Relaxed surfaces of MgCdSi2P4 (I-4)

Miller indices refer to the conventional cell with roughly a = 5.7 Å, c = 10.4 Å. A slab's termination, or an adsorbate's site, needn't be the most stable one. Unless it was free, the lattice is the bulk crystal's, which may come from another functional.

A (001) slab with CdMg2P6Si beyond the crystal's formula (Cd2Mg3P10Si3), relaxed in r2SCAN+rVV10:
18
Lattice="5.6907 0 0 0 5.6907 0 0 0 27.2367" pbc="T T F"
P 5.239 0.234 8.491
Mg 3.403 2.028 9.004
P 0.981 1.402 9.695
P 4.32 4.323 9.791
Si 5.599 2.902 11.025
Cd 2.533 5.579 11.132
P 4.056 1.731 12.224
P 1.135 4.035 12.498
Mg 5.327 0.022 13.618
Si 2.674 2.863 13.62
P 1.498 1.315 14.726
P 3.806 4.239 15.021
Cd 5.66 2.731 16.102
Si 2.588 0.061 16.21
P 4.111 1.157 17.506
P 1.187 4.497 17.477
Mg 3.486 3.571 18.233
P 5.258 5.428 18.745

A (001) slab with CdP4Si beyond the crystal's formula (Cd3Mg2P12Si5, net moment 1.9 μB), relaxed in r2SCAN+rVV10:
22
Lattice="5.6907 0 0 0 5.6907 0 0 0 27.313" pbc="T T F"
P 0.686 0.836 7.356
P 5.005 4.854 7.356
Cd 2.845 0 8.427
Si 0 2.845 8.499
P 4.218 1.737 9.785
P 1.472 3.954 9.785
Mg 0 0 10.922
Si 2.845 2.845 11.146
P 1.638 1.37 12.336
P 4.053 4.321 12.336
Si 2.845 0 13.656
Cd 0 2.845 13.656
P 4.215 1.208 14.977
P 1.475 4.483 14.977
Si 0 0 16.167
Mg 2.845 2.845 16.391
P 1.108 1.373 17.528
P 4.582 4.318 17.528
Si 0 2.845 18.814
Cd 2.845 0 18.886
P 3.682 2.159 19.957
P 2.009 3.532 19.957

A (001) slab with CdSi beyond the crystal's formula (Cd3Mg2P8Si5), relaxed in r2SCAN+rVV10:
18
Lattice="5.6907 0 0 0 5.6907 0 0 0 24.6959" pbc="T T F"
Si 2.449 0.502 7.261
Cd 0.643 2.389 7.598
P 4.272 1.156 8.436
P 1.513 4.575 8.544
Mg 2.918 2.835 9.772
Si 5.64 5.623 9.773
P 1.157 1.432 10.981
P 4.49 4.244 11.106
Si 0.008 2.816 12.347
Cd 2.742 5.646 12.351
P 4.26 1.611 13.585
P 1.38 3.964 13.722
Mg 5.661 0.036 14.923
Si 2.901 2.776 14.923
P 1.663 1.397 16.243
P 3.935 4.331 16.167
Cd 0.433 3.454 17.096
Si 2.308 5.273 17.434

A (001) slab with CdSi beyond the crystal's formula (Cd3Mg2P8Si5, net moment 2 μB), relaxed in r2SCAN+rVV10:
18
Lattice="5.6907 0 0 0 5.6907 0 0 0 24.6959" pbc="T T F"
Si 2.47 0.468 7.273
Cd 0.668 2.349 7.522
P 4.267 1.19 8.451
P 1.476 4.553 8.512
Mg 2.907 2.859 9.783
Si 5.624 5.627 9.762
P 1.149 1.428 10.977
P 4.492 4.254 11.111
Si 0.002 2.816 12.348
Cd 2.735 5.651 12.348
P 4.25 1.615 13.583
P 1.385 3.962 13.721
Mg 5.638 0.027 14.912
Si 2.895 2.768 14.934
P 1.627 1.4 16.228
P 3.958 4.299 16.2
Cd 0.478 3.49 17.174
Si 2.348 5.304 17.424
